Relaxed structures: C2BrNO

In C2BrNO, every Br atom was replaced by F or I. Each began in the structure of C2BrNO, and the atoms and the lattice relaxed within its symmetry.

C2BrNO (P-1), relaxed in rVV10 (our DFT code):
{"group": "P-1", "cell": {"a": 4.011, "b": 6.886, "c": 7.403, "alpha": 68.02, "beta": 75.86, "gamma": 83.84}, "sites": [["Br", "2i", 0.3218, 0.912, 0.2877], ["C", "2i", 0.176, 0.2014, 0.166], ["C", "2i", 0.2874, 0.3361, 0.2501], ["N", "2i", 0.3848, 0.4416, 0.3174], ["O", "2i", 0.015, 0.259, 0.0375]]}

C2BrNO (P-1), relaxed in r2SCAN+D3(BJ) (our DFT code):
{"group": "P-1", "cell": {"a": 4.058, "b": 6.961, "c": 7.47, "alpha": 67.55, "beta": 75.78, "gamma": 83.68}, "sites": [["Br", "2i", 0.3225, 0.9185, 0.2865], ["C", "2i", 0.1798, 0.2011, 0.1649], ["C", "2i", 0.2924, 0.335, 0.2453], ["N", "2i", 0.389, 0.439, 0.3098], ["O", "2i", 0.0196, 0.2576, 0.0399]]}

C2BrNO (P-1), relaxed in r2SCAN+D3(BJ)-ATM (our DFT code):
{"group": "P-1", "cell": {"a": 4.087, "b": 6.982, "c": 7.484, "alpha": 67.43, "beta": 75.94, "gamma": 83.85}, "sites": [["Br", "2i", 0.3221, 0.9183, 0.2871], ["C", "2i", 0.1803, 0.2002, 0.1652], ["C", "2i", 0.2952, 0.3342, 0.2438], ["N", "2i", 0.393, 0.4386, 0.307], ["O", "2i", 0.019, 0.2561, 0.0413]]}

C2FNO (P-1), relaxed in rVV10 (our DFT code):
{"group": "P-1", "cell": {"a": 4.078, "b": 5.81, "c": 6.541, "alpha": 85.12, "beta": 76.1, "gamma": 75.39}, "sites": [["C", "2i", 0.2384, 0.4775, 0.7302], ["C", "2i", 0.4493, 0.2534, 0.7944], ["F", "2i", 0.3908, 0.0692, 0.7084], ["N", "2i", 0.0805, 0.659, 0.6772], ["O", "2i", 0.3513, 0.7674, 0.0943]]}

C2FNO (P-1), relaxed in r2SCAN+D3(BJ) (our DFT code):
{"group": "P-1", "cell": {"a": 4.035, "b": 5.878, "c": 6.553, "alpha": 83.64, "beta": 75.93, "gamma": 75.99}, "sites": [["C", "2i", 0.2386, 0.4776, 0.7309], ["C", "2i", 0.4483, 0.2543, 0.7935], ["F", "2i", 0.3944, 0.0803, 0.7041], ["N", "2i", 0.0823, 0.6572, 0.6795], ["O", "2i", 0.3566, 0.7691, 0.0933]]}

C2FNO (P-1), relaxed in r2SCAN+D3(BJ)-ATM (our DFT code):
{"group": "P-1", "cell": {"a": 4.051, "b": 5.915, "c": 6.558, "alpha": 83.65, "beta": 75.72, "gamma": 76.04}, "sites": [["C", "2i", 0.2385, 0.4765, 0.7314], ["C", "2i", 0.447, 0.2545, 0.7935], ["F", "2i", 0.3928, 0.0816, 0.7043], ["N", "2i", 0.0834, 0.6552, 0.6805], ["O", "2i", 0.3586, 0.7688, 0.0937]]}

C2INO (P-1), relaxed in rVV10 (our DFT code):
{"group": "P-1", "cell": {"a": 4.178, "b": 7.066, "c": 7.624, "alpha": 67.39, "beta": 79.75, "gamma": 88.28}, "sites": [["C", "2i", 0.1674, 0.212, 0.1653], ["C", "2i", 0.3086, 0.3465, 0.2377], ["I", "2i", 0.3142, 0.8998, 0.2938], ["N", "2i", 0.4289, 0.4476, 0.3002], ["O", "2i", 0.0095, 0.7332, 0.9523]]}

C2INO (P-1), relaxed in r2SCAN+D3(BJ) (our DFT code):
{"group": "P-1", "cell": {"a": 4.225, "b": 7.159, "c": 7.76, "alpha": 66.94, "beta": 79.15, "gamma": 87.33}, "sites": [["C", "2i", 0.1727, 0.2109, 0.1631], ["C", "2i", 0.3104, 0.3428, 0.2331], ["I", "2i", 0.3147, 0.905, 0.2922], ["N", "2i", 0.4264, 0.442, 0.2928], ["O", "2i", 0.0017, 0.2661, 0.0477]]}

C2INO (P-1), relaxed in r2SCAN+D3(BJ)-ATM (our DFT code):
{"group": "P-1", "cell": {"a": 4.269, "b": 7.171, "c": 7.767, "alpha": 66.68, "beta": 79.43, "gamma": 87.85}, "sites": [["C", "2i", 0.169, 0.2099, 0.1646], ["C", "2i", 0.3106, 0.3423, 0.2324], ["I", "2i", 0.309, 0.9043, 0.2931], ["N", "2i", 0.4289, 0.4422, 0.2901], ["O", "2i", 0.0041, 0.7351, 0.9488]]}

C2INO (P-1), relaxed in LDA (CP2K):
{"group": "P-1", "cell": {"a": 4.051, "b": 6.894, "c": 7.46, "alpha": 66.92, "beta": 78.84, "gamma": 87.04}, "sites": [["C", "2i", 0.1654, 0.2158, 0.1641], ["C", "2i", 0.3034, 0.3487, 0.2389], ["I", "2i", 0.3239, 0.898, 0.2922], ["N", "2i", 0.424, 0.449, 0.3047], ["O", "2i", 0.0157, 0.7279, 0.9557]]}

C2INO (P-1), held on the lattice of C2BrNO, relaxed in HSE06+D3 (VASP):
{"group": "P-1", "cell": {"a": 4.226, "b": 6.963, "c": 7.7, "alpha": 68.01, "beta": 78.04, "gamma": 84.93}, "sites": [["C", "2i", 0.1692, 0.2079, 0.1656], ["C", "2i", 0.2952, 0.3424, 0.2402], ["I", "2i", 0.3144, 0.8985, 0.2885], ["N", "2i", 0.4035, 0.4406, 0.305], ["O", "2i", 0.0023, 0.2676, 0.0475]]}

C2INO (P-1), held on the lattice of C2BrNO, relaxed in rVV10 (our DFT code):
{"group": "P-1", "cell": {"a": 4.017, "b": 6.883, "c": 7.399, "alpha": 67.98, "beta": 75.95, "gamma": 84.01}, "sites": [["C", "2i", 0.1685, 0.218, 0.1608], ["C", "2i", 0.2839, 0.3517, 0.2445], ["I", "2i", 0.3344, 0.8988, 0.2914], ["N", "2i", 0.3953, 0.4447, 0.319], ["O", "2i", 0.0037, 0.2755, 0.0332]]}

C2INO (P-1), held on the lattice of C2BrNO, relaxed in r2SCAN+D3(BJ) (our DFT code):
{"group": "P-1", "cell": {"a": 4.06, "b": 6.956, "c": 7.466, "alpha": 67.64, "beta": 75.81, "gamma": 83.73}, "sites": [["C", "2i", 0.1728, 0.2168, 0.1607], ["C", "2i", 0.2889, 0.3492, 0.2415], ["I", "2i", 0.3338, 0.904, 0.2904], ["N", "2i", 0.3971, 0.4427, 0.3124], ["O", "2i", 0.0097, 0.2745, 0.0362]]}

C2INO (P-1), held on the lattice of C2BrNO, relaxed in r2SCAN+D3(BJ)-ATM (our DFT code):
{"group": "P-1", "cell": {"a": 4.089, "b": 6.982, "c": 7.481, "alpha": 67.42, "beta": 76.01, "gamma": 83.92}, "sites": [["C", "2i", 0.1731, 0.2159, 0.1606], ["C", "2i", 0.2917, 0.3481, 0.2399], ["I", "2i", 0.3321, 0.9035, 0.2911], ["N", "2i", 0.4009, 0.442, 0.3093], ["O", "2i", 0.0094, 0.2735, 0.037]]}

C2INO (P-1), held on the lattice of C2BrNO, relaxed in LDA (CP2K):
{"group": "P-1", "cell": {"a": 3.865, "b": 6.747, "c": 7.271, "alpha": 108.57, "beta": 105.4, "gamma": 97.28}, "sites": [["C", "2i", 0.3286, 0.7769, 0.1591], ["C", "2i", 0.4777, 0.355, 0.7537], ["I", "2i", 0.3609, 0.8991, 0.7098], ["N", "2i", 0.2891, 0.446, 0.6747], ["O", "2i", 0.0321, 0.7191, 0.028]]}
